Relaxed structures from a DFT study of the ligand transfer F* + Al(CH3)3 → CH3* + AlF(CH3)2, which hands CH3 to a top Mg atom (originally bonded to 5 F) on MgF2(110)

They can include metastable forms and reference structures, such as a clean host or a free molecule. Learned potentials proposed many of the starting structures, and made any amorphous part.

A slab (AlC3F96H9Mg48), relaxed in r2SCAN+rVV10 with the first 40 atoms held:
157
Lattice="13.0206 0 0 6.5103 12.1487 0 0 0 25" pbc="T T F"
F 0.002 -0.001 6
F 6.512 -0.001 6
F 6.512 3.036 6
F 13.023 3.036 6
F 6.512 6.074 6
F 13.022 6.073 6
F 6.512 9.111 6
F 13.022 9.111 6
Mg 6.51 1.518 7.135
Mg 13.02 1.518 7.135
Mg 6.51 4.555 7.135
Mg 13.02 4.555 7.135
Mg 6.51 7.592 7.135
Mg 13.02 7.592 7.135
Mg 6.51 10.629 7.135
Mg 13.02 10.629 7.135
F 2.028 1.517 7.167
F 4.482 1.518 7.162
F 8.538 1.517 7.167
F 10.992 1.518 7.162
F 4.481 4.555 7.162
F 8.538 4.554 7.167
F 10.992 4.554 7.162
F 15.048 4.555 7.167
F 4.481 7.592 7.162
F 8.538 7.591 7.167
F 10.992 7.591 7.162
F 15.048 7.592 7.167
F 8.538 10.629 7.167
F 10.992 10.629 7.162
F 15.048 10.629 7.167
F 17.503 10.629 7.162
Mg 3.255 -0.001 7.346
Mg 9.765 -0.001 7.346
Mg 3.255 3.036 7.346
Mg 9.765 3.036 7.346
Mg 3.255 6.074 7.346
Mg 9.765 6.073 7.346
Mg 9.765 9.11 7.346
Mg 16.275 9.111 7.346
F 6.509 0.004 8.546
F 13.018 0 8.547
F 13.017 3.037 8.549
F 6.508 6.069 8.541
F 13.019 6.074 8.549
F 6.506 9.109 8.545
F 13.016 9.11 8.549
F 6.507 3.037 8.552
F 3.265 0.021 9.259
F 3.267 3.038 9.277
F 9.761 3.035 9.258
F 3.263 6.058 9.266
F 9.761 6.072 9.26
F 9.771 9.103 9.253
F 16.277 9.111 9.259
F 16.271 12.146 9.261
Mg 0.003 0 10.526
F 1.296 1.522 10.541
F 7.809 1.522 10.534
Mg 9.767 1.515 10.529
F 11.718 1.516 10.524
Mg 6.512 3.036 10.527
Mg 13.02 3.038 10.53
F 7.808 4.553 10.534
Mg 9.767 4.554 10.529
F 11.718 4.559 10.526
F 14.317 4.553 10.539
Mg 6.51 6.082 10.504
Mg 13.025 6.072 10.532
F 5.212 7.597 10.52
F 7.81 7.599 10.517
Mg 9.766 7.589 10.536
F 11.721 7.587 10.536
F 14.319 7.594 10.526
Mg 16.275 7.59 10.528
Mg 6.507 9.116 10.526
Mg 13.019 9.106 10.533
F 7.808 10.626 10.514
Mg 9.767 10.628 10.507
F 11.727 10.627 10.525
F 14.322 10.622 10.519
Mg 16.275 10.628 10.538
F 18.228 10.633 10.525
Mg 13.025 12.14 10.517
Mg 3.256 1.536 10.584
F 5.224 1.52 10.569
Mg 3.256 4.544 10.581
F 5.223 4.552 10.561
F 9.745 0.005 11.818
F 9.762 3.033 11.806
F 9.749 6.064 11.814
F 16.271 6.097 11.812
F 9.773 9.113 11.795
F 16.279 9.111 11.814
F 9.763 12.112 11.78
F 3.263 3.048 11.874
F 12.97 3.045 12.505
F 6.534 6.104 12.475
F 13.022 6.081 12.515
F 6.502 9.12 12.508
F 13.024 9.11 12.52
F 13.086 12.123 12.497
F 19.505 12.133 12.503
F 6.574 3.04 12.554
Mg 9.75 0 13.733
F 4.529 1.464 13.725
Mg 9.809 3.035 13.712
Mg 9.746 6.073 13.729
Mg 16.269 6.072 13.728
Mg 9.784 9.116 13.706
Mg 16.29 9.106 13.73
Mg 9.756 12.143 13.683
F 2.01 1.484 13.756
Mg 6.502 1.482 13.844
F 4.518 4.59 13.82
Mg 6.51 4.612 13.819
F 10.989 1.502 13.901
Mg 13.033 1.514 13.9
Mg 3.277 3.013 13.893
F 8.528 4.505 13.925
F 10.989 4.57 13.908
Mg 13.035 4.559 13.92
F 15.05 4.567 13.885
F 4.497 7.583 13.909
Mg 6.523 7.621 13.914
F 8.545 7.612 13.872
F 10.992 7.584 13.901
Mg 13.022 7.588 13.94
F 15.053 7.602 13.916
Mg 6.513 10.64 13.929
F 8.542 10.619 13.889
F 11.003 10.637 13.889
Mg 13.024 10.619 13.937
F 15.049 10.625 13.927
F 17.5 10.637 13.909
F 8.521 1.56 13.96
F 6.51 0.026 15.044
F 13.028 3.03 15.044
F 6.639 6.071 15
F 0.021 0.012 15.056
F 6.232 3.075 15.116
F 13.022 6.067 15.068
F 6.511 9.121 15.064
F 13.004 9.109 15.075
H 2.337 2.976 15.856
H 3.132 1.423 16.118
C 3.256 2.505 16.238
H 4.389 5.702 16.435
Al 5.129 3.192 16.646
C 4.926 5.076 17.159
H 3.064 2.647 17.314
H 6.031 0.909 17.436
H 5.86 5.6 17.366
C 6.021 1.926 17.836
H 7.065 2.204 18.021
H 4.33 5.101 18.08
H 5.537 1.885 18.817

A slab (AlC3F96H9Mg48), relaxed in r2SCAN+rVV10 with the first 40 atoms held:
157
Lattice="13.0206 0 0 6.5103 12.1487 0 0 0 25" pbc="T T F"
F 0.002 -0.001 6
F 6.512 -0.001 6
F 6.512 3.036 6
F 13.023 3.036 6
F 6.512 6.074 6
F 13.022 6.073 6
F 6.512 9.111 6
F 13.022 9.111 6
Mg 6.51 1.518 7.135
Mg 13.02 1.518 7.135
Mg 6.51 4.555 7.135
Mg 13.02 4.555 7.135
Mg 6.51 7.592 7.135
Mg 13.02 7.592 7.135
Mg 6.51 10.629 7.135
Mg 13.02 10.629 7.135
F 2.028 1.517 7.167
F 4.482 1.518 7.162
F 8.538 1.517 7.167
F 10.992 1.518 7.162
F 4.481 4.555 7.162
F 8.538 4.554 7.167
F 10.992 4.554 7.162
F 15.048 4.555 7.167
F 4.481 7.592 7.162
F 8.538 7.591 7.167
F 10.992 7.591 7.162
F 15.048 7.592 7.167
F 8.538 10.629 7.167
F 10.992 10.629 7.162
F 15.048 10.629 7.167
F 17.503 10.629 7.162
Mg 3.255 -0.001 7.346
Mg 9.765 -0.001 7.346
Mg 3.255 3.036 7.346
Mg 9.765 3.036 7.346
Mg 3.255 6.074 7.346
Mg 9.765 6.073 7.346
Mg 9.765 9.11 7.346
Mg 16.275 9.111 7.346
F 6.501 0.001 8.549
F 6.505 3.044 8.534
F 6.505 6.066 8.534
F 6.502 9.109 8.549
F 13.015 3.037 8.551
F 13.015 6.073 8.551
F 13.013 9.112 8.55
F 19.524 12.146 8.551
F 3.267 0.009 9.259
F 9.783 -0.001 9.257
F 9.769 3.039 9.259
F 3.279 3.054 9.28
F 3.28 6.056 9.279
F 9.769 6.071 9.259
F 9.782 9.111 9.257
F 16.289 9.101 9.259
Mg 0.008 0 10.535
F 1.298 1.516 10.526
F 5.223 1.512 10.545
F 7.82 1.508 10.483
Mg 9.774 1.516 10.527
F 11.724 1.516 10.541
Mg 6.52 3.017 10.479
Mg 13.03 3.036 10.534
F 7.812 4.555 10.527
Mg 9.775 4.555 10.527
F 11.723 4.555 10.537
F 14.32 4.555 10.546
Mg 6.521 6.092 10.48
Mg 13.03 6.073 10.534
F 5.224 7.597 10.547
F 7.82 7.6 10.484
Mg 9.773 7.594 10.526
F 11.723 7.594 10.54
F 14.319 7.594 10.525
Mg 6.517 9.118 10.532
Mg 13.028 9.11 10.534
F 7.812 10.627 10.511
Mg 9.768 10.627 10.523
F 11.726 10.627 10.55
F 14.323 10.631 10.511
Mg 16.278 10.632 10.522
Mg 13.027 12.14 10.533
Mg 3.257 1.528 10.56
Mg 3.261 4.554 10.624
F 5.243 4.555 10.599
Mg 16.278 7.581 10.559
F 18.236 10.632 10.551
F 9.741 0.011 11.816
F 9.754 3.036 11.81
F 9.755 6.074 11.81
F 9.74 9.099 11.816
F 16.258 9.139 11.791
F 9.749 12.12 11.793
F 3.246 3.007 11.858
F 16.266 6.103 11.856
F 6.579 0.001 12.523
F 6.644 2.963 12.459
F 12.994 3.025 12.513
F 6.645 6.144 12.464
F 12.994 6.085 12.512
F 6.579 9.108 12.523
F 13.035 9.128 12.518
F 6.525 12.13 12.519
F 4.576 4.556 13.611
Mg 6.59 4.551 13.582
Mg 9.758 0.008 13.729
Mg 9.822 3.036 13.718
Mg 9.822 6.074 13.717
Mg 9.757 9.102 13.73
Mg 16.275 9.12 13.696
Mg 9.764 12.138 13.697
F 4.53 1.47 13.758
F 15.064 4.556 13.811
F 4.529 7.64 13.751
F 2.036 1.482 13.877
Mg 6.501 1.528 13.918
F 11.003 1.504 13.895
Mg 13.049 1.507 13.926
Mg 3.294 3.033 13.861
F 8.557 4.556 13.897
F 11.018 4.555 13.917
Mg 13.073 4.555 13.911
Mg 3.29 6.079 13.856
Mg 6.498 7.581 13.915
F 11.002 7.606 13.895
Mg 13.048 7.603 13.925
F 15.056 7.629 13.873
Mg 6.512 10.616 13.945
F 8.54 10.611 13.941
F 10.995 10.624 13.891
Mg 13.022 10.642 13.945
F 15.051 10.647 13.939
F 17.506 10.634 13.89
F 8.536 1.571 13.996
F 8.534 7.536 14
F 6.295 3.237 14.986
F 6.278 5.864 14.991
F 6.494 0.039 15.079
F 13.048 3.035 15.056
F 13.048 6.076 15.055
F 6.491 9.067 15.079
F 13.008 9.119 15.072
F 19.518 12.139 15.073
H 2.563 2.995 15.893
H 15.587 6.138 15.889
Al 4.979 4.569 16.09
H 4.019 2.007 16.191
C 3.623 3.028 16.195
C 3.625 6.11 16.197
H 4.017 7.132 16.187
H 3.486 3.246 17.263
H 3.48 5.899 17.266
H 7.156 4.841 17.43
C 6.138 4.518 17.665
H 6.214 3.506 18.073
H 5.786 5.163 18.476

A slab (CF95H3Mg48), relaxed in r2SCAN+rVV10 with the first 40 atoms held:
147
Lattice="13.0206 0 0 6.5103 12.1487 0 0 0 25" pbc="T T F"
F 0.002 -0.001 6
F 6.512 -0.001 6
F 6.512 3.036 6
F 13.023 3.036 6
F 6.512 6.074 6
F 13.022 6.073 6
F 6.512 9.111 6
F 13.022 9.111 6
Mg 6.51 1.518 7.135
Mg 13.02 1.518 7.135
Mg 6.51 4.555 7.135
Mg 13.02 4.555 7.135
Mg 6.51 7.592 7.135
Mg 13.02 7.592 7.135
Mg 6.51 10.629 7.135
Mg 13.02 10.629 7.135
F 2.028 1.517 7.167
F 4.482 1.518 7.162
F 8.538 1.517 7.167
F 10.992 1.518 7.162
F 4.481 4.555 7.162
F 8.538 4.554 7.167
F 10.992 4.554 7.162
F 15.048 4.555 7.167
F 4.481 7.592 7.162
F 8.538 7.591 7.167
F 10.992 7.591 7.162
F 15.048 7.592 7.167
F 8.538 10.629 7.167
F 10.992 10.629 7.162
F 15.048 10.629 7.167
F 17.503 10.629 7.162
Mg 3.255 -0.001 7.346
Mg 9.765 -0.001 7.346
Mg 3.255 3.036 7.346
Mg 9.765 3.036 7.346
Mg 3.255 6.074 7.346
Mg 9.765 6.073 7.346
Mg 9.765 9.11 7.346
Mg 16.275 9.111 7.346
F 6.501 3.036 8.546
F 6.502 6.074 8.546
F 6.497 9.112 8.55
F 13.006 12.147 8.549
F 13.008 0.001 8.55
F 13.01 3.036 8.55
F 13.009 6.074 8.55
F 13.008 9.109 8.55
F 3.276 0.006 9.26
F 3.284 3.039 9.266
F 9.798 3.035 9.257
F 3.284 6.071 9.266
F 9.798 6.074 9.257
F 9.796 9.113 9.257
F 16.297 9.104 9.26
F 16.306 12.146 9.257
Mg 6.52 0 10.533
F 1.304 1.513 10.506
Mg 3.26 1.525 10.545
F 7.824 1.507 10.484
Mg 9.778 1.515 10.53
Mg 6.536 3.034 10.523
Mg 13.047 3.039 10.531
F 7.828 4.555 10.485
Mg 9.781 4.555 10.529
F 14.335 4.555 10.486
Mg 6.536 6.076 10.523
Mg 13.047 6.07 10.531
F 7.825 7.604 10.485
Mg 9.778 7.595 10.529
F 14.325 7.597 10.506
Mg 16.28 7.585 10.546
Mg 6.519 9.11 10.532
Mg 13.03 9.112 10.532
F 7.817 10.63 10.505
Mg 9.772 10.633 10.529
F 14.327 10.629 10.504
Mg 16.282 10.625 10.529
Mg 6.52 12.146 10.531
F 5.22 1.526 10.571
F 11.738 1.528 10.575
Mg 3.275 4.555 10.554
F 5.233 4.555 10.568
F 11.74 4.555 10.576
F 5.22 7.584 10.57
F 11.737 7.581 10.575
F 11.73 10.629 10.558
F 18.24 10.629 10.557
F 3.176 3.038 11.831
F 9.742 3.034 11.801
F 9.741 6.075 11.8
F 16.197 6.071 11.83
F 9.75 9.114 11.803
F 16.261 9.113 11.805
F 9.75 12.145 11.805
F 16.259 12.145 11.803
F 0.056 0.002 12.515
F 6.659 3.004 12.492
F 13.144 3.077 12.531
F 13.143 6.032 12.53
F 6.659 6.106 12.492
F 6.572 9.117 12.515
F 13.076 9.108 12.515
F 13.082 12.141 12.515
F 4.61 4.556 13.511
Mg 3.269 0.011 13.716
Mg 9.778 3.026 13.71
Mg 9.777 6.084 13.71
Mg 9.791 9.12 13.715
Mg 16.291 9.099 13.716
Mg 16.3 12.139 13.715
F 4.525 1.503 13.837
F 11.023 1.511 13.817
Mg 3.348 3.066 13.761
F 10.995 4.556 13.809
Mg 3.348 6.044 13.76
F 4.525 7.607 13.84
F 11.023 7.598 13.818
F 2.062 1.537 13.946
Mg 6.542 1.514 13.924
Mg 13.056 1.513 13.922
Mg 6.557 4.555 13.865
Mg 12.972 4.554 13.931
Mg 6.541 7.595 13.924
Mg 13.057 7.596 13.923
F 15.083 7.573 13.945
Mg 6.534 10.627 13.934
F 8.564 10.635 13.933
F 11.018 10.638 13.87
Mg 13.045 10.631 13.933
F 15.074 10.623 13.933
F 17.528 10.621 13.872
F 8.572 1.51 13.971
F 8.568 4.555 13.964
F 8.572 7.6 13.97
F 6.432 3.056 15.028
F 6.433 6.054 15.028
F 6.515 0.001 15.069
F 13.013 0.002 15.065
F 12.891 3.031 15.054
F 12.895 6.077 15.055
F 6.514 9.108 15.069
F 13.014 9.107 15.065
C 2.451 4.554 15.205
H 2.962 3.725 15.738
H 14.491 4.539 15.675
H 2.935 5.398 15.738

A slab (AlC3F96H9Mg48), relaxed in r2SCAN+rVV10 with the first 40 atoms held:
157
Lattice="13.0206 0 0 6.5103 12.1487 0 0 0 25" pbc="T T F"
F 0.002 -0.001 6
F 6.512 -0.001 6
F 6.512 3.036 6
F 13.023 3.036 6
F 6.512 6.074 6
F 13.022 6.073 6
F 6.512 9.111 6
F 13.022 9.111 6
Mg 6.51 1.518 7.135
Mg 13.02 1.518 7.135
Mg 6.51 4.555 7.135
Mg 13.02 4.555 7.135
Mg 6.51 7.592 7.135
Mg 13.02 7.592 7.135
Mg 6.51 10.629 7.135
Mg 13.02 10.629 7.135
F 2.028 1.517 7.167
F 4.482 1.518 7.162
F 8.538 1.517 7.167
F 10.992 1.518 7.162
F 4.481 4.555 7.162
F 8.538 4.554 7.167
F 10.992 4.554 7.162
F 15.048 4.555 7.167
F 4.481 7.592 7.162
F 8.538 7.591 7.167
F 10.992 7.591 7.162
F 15.048 7.592 7.167
F 8.538 10.629 7.167
F 10.992 10.629 7.162
F 15.048 10.629 7.167
F 17.503 10.629 7.162
Mg 3.255 -0.001 7.346
Mg 9.765 -0.001 7.346
Mg 3.255 3.036 7.346
Mg 9.765 3.036 7.346
Mg 3.255 6.074 7.346
Mg 9.765 6.073 7.346
Mg 9.765 9.11 7.346
Mg 16.275 9.111 7.346
F -0.001 0 8.548
F 6.51 0.004 8.544
F 13.018 3.036 8.549
F 6.51 6.069 8.544
F 13.02 6.072 8.548
F 6.507 9.111 8.547
F 13.017 9.111 8.547
F 6.508 3.036 8.553
F 3.262 0.02 9.262
F 9.759 -0.001 9.26
F 3.264 3.036 9.28
F 9.76 3.036 9.258
F 3.262 6.053 9.263
F 9.759 6.073 9.26
F 9.767 9.106 9.255
F 16.277 9.114 9.255
Mg 0.003 0.001 10.529
F 1.296 1.521 10.545
F 7.807 1.522 10.539
Mg 9.765 1.517 10.529
F 11.717 1.515 10.523
Mg 6.51 3.036 10.532
Mg 13.018 3.036 10.529
F 7.807 4.551 10.539
Mg 9.765 4.556 10.529
F 11.717 4.558 10.523
F 14.317 4.551 10.545
Mg 6.511 6.081 10.511
Mg 13.023 6.071 10.529
F 5.214 7.596 10.518
F 7.81 7.598 10.521
Mg 9.764 7.591 10.536
F 11.719 7.587 10.527
F 14.319 7.593 10.522
Mg 16.276 7.59 10.515
Mg 6.508 9.116 10.528
Mg 13.018 9.105 10.528
F 7.808 10.628 10.522
Mg 9.766 10.631 10.515
F 11.725 10.625 10.518
F 14.32 10.623 10.521
Mg 16.275 10.63 10.536
F 18.229 10.634 10.527
Mg 13.021 12.14 10.511
Mg 3.256 1.535 10.586
F 5.222 1.521 10.563
Mg 3.256 4.537 10.586
F 5.222 4.552 10.562
F 9.747 0.007 11.815
F 9.762 3.036 11.806
F 9.747 6.066 11.815
F 16.28 6.101 11.795
F 9.772 9.112 11.802
F 16.282 9.109 11.802
F 9.77 12.12 11.794
F 3.275 3.037 11.889
F 12.964 3.037 12.503
F 6.54 6.097 12.485
F 13.003 6.083 12.508
F 6.503 9.118 12.511
F 13.013 9.103 12.511
F 13.052 12.124 12.486
F 19.512 12.137 12.507
F 6.555 3.037 12.561
Mg 9.744 0 13.73
Mg 9.804 3.036 13.712
Mg 9.744 6.072 13.731
Mg 16.265 6.08 13.7
Mg 9.777 9.113 13.715
Mg 16.288 9.108 13.715
Mg 9.754 12.141 13.698
F 2.015 1.49 13.81
F 4.515 1.467 13.826
Mg 6.503 1.471 13.843
F 4.515 4.604 13.829
Mg 6.503 4.602 13.843
F 15.036 4.582 13.816
F 10.985 1.501 13.905
Mg 13.028 1.516 13.908
F 8.521 1.562 13.938
Mg 3.269 3.035 13.927
F 8.521 4.511 13.938
F 10.985 4.571 13.906
Mg 13.028 4.557 13.908
F 4.49 7.588 13.9
Mg 6.514 7.616 13.92
F 8.537 7.604 13.89
F 10.987 7.582 13.907
Mg 13.019 7.582 13.932
F 15.049 7.604 13.897
Mg 6.509 10.639 13.932
F 8.538 10.618 13.895
F 11 10.633 13.9
Mg 13.024 10.606 13.92
F 15.048 10.617 13.89
F 17.497 10.64 13.908
F 6.573 0.002 15.019
F 13.022 3.036 15.041
F 6.574 6.071 15.018
F 0.017 0.011 15.061
F 6.268 3.037 15.129
F 13.036 6.062 15.062
F 6.501 9.12 15.066
F 13.01 9.102 15.065
H 2.663 2.13 16.004
H 2.648 3.897 16
C 3.243 3.019 16.285
Al 5.231 3.04 16.711
H 5.324 0.464 17.136
H 5.204 5.619 17.133
H 3.072 3.023 17.372
C 5.701 1.371 17.615
C 5.657 4.736 17.59
H 6.731 4.939 17.636
H 6.781 1.232 17.718
H 5.294 1.392 18.633
H 5.304 4.694 18.627

A slab (AlC3F96H9Mg48), relaxed in r2SCAN+rVV10 with the first 40 atoms held:
157
Lattice="13.0206 0 0 6.5103 12.1487 0 0 0 25" pbc="T T F"
F 0.002 -0.001 6
F 6.512 -0.001 6
F 6.512 3.036 6
F 13.023 3.036 6
F 6.512 6.074 6
F 13.022 6.073 6
F 6.512 9.111 6
F 13.022 9.111 6
Mg 6.51 1.518 7.135
Mg 13.02 1.518 7.135
Mg 6.51 4.555 7.135
Mg 13.02 4.555 7.135
Mg 6.51 7.592 7.135
Mg 13.02 7.592 7.135
Mg 6.51 10.629 7.135
Mg 13.02 10.629 7.135
F 2.028 1.517 7.167
F 4.482 1.518 7.162
F 8.538 1.517 7.167
F 10.992 1.518 7.162
F 4.481 4.555 7.162
F 8.538 4.554 7.167
F 10.992 4.554 7.162
F 15.048 4.555 7.167
F 4.481 7.592 7.162
F 8.538 7.591 7.167
F 10.992 7.591 7.162
F 15.048 7.592 7.167
F 8.538 10.629 7.167
F 10.992 10.629 7.162
F 15.048 10.629 7.167
F 17.503 10.629 7.162
Mg 3.255 -0.001 7.346
Mg 9.765 -0.001 7.346
Mg 3.255 3.036 7.346
Mg 9.765 3.036 7.346
Mg 3.255 6.074 7.346
Mg 9.765 6.073 7.346
Mg 9.765 9.11 7.346
Mg 16.275 9.111 7.346
F 0.003 0.001 8.543
F 13.02 3.041 8.537
F 6.513 6.073 8.547
F 13.021 6.071 8.55
F 6.513 9.111 8.544
F 13.02 9.105 8.55
F 6.511 3.035 8.551
F 13.023 12.147 8.552
F 3.253 0.006 9.263
F 9.753 0.006 9.253
F 3.241 3.047 9.276
F 9.767 3.039 9.259
F 9.768 6.074 9.258
F 16.258 6.061 9.272
F 9.767 9.112 9.26
F 16.261 9.098 9.254
Mg 6.505 0.002 10.539
F 1.294 1.512 10.53
F 5.212 1.515 10.531
F 7.806 1.52 10.543
Mg 9.76 1.521 10.533
F 11.714 1.508 10.501
Mg 6.502 3.036 10.537
Mg 13.015 3.023 10.492
F 5.213 4.554 10.539
F 7.81 4.551 10.529
Mg 9.761 4.556 10.528
F 11.72 4.556 10.53
Mg 6.507 6.072 10.525
Mg 13.014 6.076 10.52
F 5.216 7.594 10.526
F 7.812 7.594 10.525
Mg 9.762 7.595 10.528
F 11.718 7.589 10.526
Mg 6.507 9.111 10.521
Mg 13.013 9.116 10.527
F 7.812 10.627 10.526
Mg 9.765 10.631 10.533
F 11.719 10.632 10.521
F 14.31 10.631 10.54
Mg 16.271 10.634 10.509
F 18.23 10.631 10.506
Mg 6.509 12.141 10.521
Mg 3.255 1.525 10.557
Mg 3.253 4.55 10.6
F 14.301 4.555 10.577
F 14.305 7.59 10.569
Mg 16.276 7.582 10.556
F 9.759 0.001 11.798
F 9.776 3.045 11.814
F 3.275 6.084 11.834
F 9.77 6.078 11.808
F 9.79 9.102 11.82
F 16.281 9.147 11.773
F 9.773 12.133 11.815
F 3.274 3.006 11.856
F 6.51 3.029 12.521
F 12.947 2.983 12.457
F 6.562 6.07 12.501
F 12.913 6.085 12.547
F 6.536 9.129 12.498
F 12.938 9.122 12.516
F 12.995 12.142 12.53
F 19.506 12.13 12.503
Mg 3.236 0.004 13.727
Mg 9.755 3.036 13.727
Mg 13.002 4.487 13.749
F 14.99 4.57 13.651
Mg 9.721 6.073 13.713
F 4.505 7.637 13.73
F 15.002 7.636 13.68
Mg 9.78 9.108 13.735
Mg 16.28 9.118 13.678
Mg 16.243 12.144 13.71
F 1.979 1.504 13.847
Mg 3.222 3.055 13.832
Mg 16.266 6.109 13.81
Mg 6.482 1.52 13.95
F 8.519 1.523 13.904
F 10.967 1.506 13.895
Mg 12.987 1.483 13.896
F 8.529 4.548 13.919
F 4.472 4.576 13.861
Mg 6.48 4.558 13.919
F 10.992 4.593 13.919
Mg 6.502 7.6 13.887
F 8.543 7.607 13.898
Mg 13.038 7.602 13.869
Mg 6.501 10.62 13.927
F 8.535 10.619 13.904
F 15.03 10.618 13.884
F 17.49 10.644 13.896
F 4.455 1.508 13.951
F 11.012 7.542 13.997
F 10.988 10.626 13.954
Mg 13.011 10.624 13.952
F 12.914 3.054 14.984
F 6.478 6.093 15.041
F 6.487 3.05 15.072
F 13.377 5.929 15.115
F 6.49 9.098 15.052
F 13.053 9.059 15.068
F 13.039 12.14 15.083
F 19.522 12.142 15.061
H 1.933 2.942 15.832
H 4.057 6.722 15.809
H 3.537 3.812 15.962
H 15.765 7.882 16.146
C 2.509 3.715 16.348
C 16.084 6.839 16.261
Al 14.61 5.493 16.497
H 16.365 6.762 17.323
H 2.661 3.311 17.355
H 12.645 5.102 18.094
C 13.482 5.806 18.055
H 13.054 6.813 18.063
H 14.03 5.686 18.995

A slab (AlC3F96H9Mg48), relaxed in r2SCAN+rVV10 with the first 40 atoms held:
157
Lattice="13.0206 0 0 6.5103 12.1487 0 0 0 25" pbc="T T F"
F 0.002 -0.001 6
F 6.512 -0.001 6
F 6.512 3.036 6
F 13.023 3.036 6
F 6.512 6.074 6
F 13.022 6.073 6
F 6.512 9.111 6
F 13.022 9.111 6
Mg 6.51 1.518 7.135
Mg 13.02 1.518 7.135
Mg 6.51 4.555 7.135
Mg 13.02 4.555 7.135
Mg 6.51 7.592 7.135
Mg 13.02 7.592 7.135
Mg 6.51 10.629 7.135
Mg 13.02 10.629 7.135
F 2.028 1.517 7.167
F 4.482 1.518 7.162
F 8.538 1.517 7.167
F 10.992 1.518 7.162
F 4.481 4.555 7.162
F 8.538 4.554 7.167
F 10.992 4.554 7.162
F 15.048 4.555 7.167
F 4.481 7.592 7.162
F 8.538 7.591 7.167
F 10.992 7.591 7.162
F 15.048 7.592 7.167
F 8.538 10.629 7.167
F 10.992 10.629 7.162
F 15.048 10.629 7.167
F 17.503 10.629 7.162
Mg 3.255 -0.001 7.346
Mg 9.765 -0.001 7.346
Mg 3.255 3.036 7.346
Mg 9.765 3.036 7.346
Mg 3.255 6.074 7.346
Mg 9.765 6.073 7.346
Mg 9.765 9.11 7.346
Mg 16.275 9.111 7.346
F 6.507 0.004 8.55
F 13.015 3.037 8.547
F 6.507 6.068 8.537
F 6.504 9.109 8.543
F 19.525 12.147 8.544
F 6.506 3.039 8.55
F 13.017 6.074 8.551
F 13.014 9.112 8.552
F 3.273 0.012 9.254
F 3.275 3.049 9.273
F 9.765 3.035 9.258
F 3.272 6.062 9.276
F 9.767 6.071 9.26
F 9.781 9.103 9.253
F 16.28 9.104 9.263
F 16.277 12.146 9.26
F 1.295 1.516 10.523
F 7.813 1.521 10.524
Mg 9.77 1.514 10.528
F 11.72 1.515 10.526
Mg 6.517 3.033 10.521
Mg 13.025 3.037 10.526
F 7.812 4.553 10.528
Mg 9.771 4.553 10.529
F 11.721 4.558 10.53
F 14.318 4.555 10.537
Mg 6.516 6.086 10.492
Mg 13.029 6.073 10.537
F 5.217 7.598 10.532
F 7.817 7.602 10.499
Mg 9.772 7.588 10.534
F 11.725 7.589 10.545
F 14.32 7.594 10.528
Mg 6.513 9.117 10.521
Mg 13.027 9.107 10.539
F 7.812 10.627 10.503
Mg 9.771 10.624 10.508
F 11.732 10.627 10.541
F 14.323 10.627 10.518
Mg 16.276 10.627 10.534
F 18.23 10.631 10.527
Mg 6.514 12.147 10.521
Mg 13.028 12.142 10.527
Mg 3.256 1.528 10.558
F 5.227 1.52 10.571
Mg 3.258 4.559 10.601
F 5.23 4.554 10.579
Mg 16.277 7.585 10.556
F 9.74 0.007 11.82
F 3.235 3.026 11.835
F 9.761 3.031 11.808
F 9.755 6.064 11.814
F 9.772 9.109 11.798
F 16.268 9.125 11.815
F 9.761 12.111 11.772
F 16.257 6.103 11.856
F 6.62 3.024 12.548
F 12.971 3.04 12.502
F 6.586 6.126 12.457
F 13.024 6.08 12.521
F 6.538 9.129 12.503
F 13.047 9.116 12.53
F 13.105 12.136 12.516
F 19.507 12.129 12.497
Mg 9.752 0.002 13.735
F 2.007 1.471 13.728
F 4.53 1.472 13.683
Mg 9.812 3.036 13.713
F 4.542 4.542 13.653
Mg 9.777 6.073 13.728
Mg 9.8 9.114 13.709
Mg 16.296 9.106 13.727
Mg 9.762 12.139 13.677
Mg 3.266 3.001 13.815
Mg 6.53 4.623 13.75
Mg 3.29 6.056 13.83
F 4.534 7.606 13.846
Mg 6.494 1.506 13.869
F 10.991 1.503 13.897
Mg 13.032 1.509 13.887
F 8.54 4.516 13.92
F 15.06 4.536 13.863
F 11.004 4.562 13.919
Mg 13.053 4.552 13.919
Mg 6.547 7.627 13.895
F 8.566 7.604 13.894
F 11.014 7.586 13.902
Mg 13.051 7.589 13.949
Mg 6.521 10.638 13.926
F 8.553 10.614 13.896
F 11.013 10.64 13.885
F 17.508 10.639 13.903
F 8.521 1.568 13.998
F 15.078 7.602 13.952
Mg 13.032 10.634 13.952
F 15.055 10.632 13.955
F 13.057 3.016 15.042
F 6.621 6.056 14.984
F 0.022 0.011 15.051
F 6.481 0.05 15.069
F 6.15 3.181 15.117
F 13.044 6.06 15.072
F 6.52 9.116 15.061
F 13.004 9.116 15.083
H 2.42 2.436 15.807
H 4.586 6.171 15.835
H 2.98 5.308 15.975
H 3.705 1.246 16.142
C 3.415 2.297 16.251
C 4.011 5.401 16.356
Al 4.915 3.615 16.496
H 3.143 2.386 17.316
H 3.867 5.809 17.362
H 6.43 2.242 18.052
C 6.03 3.261 18.054
H 6.886 3.941 18.099
H 5.485 3.386 18.994
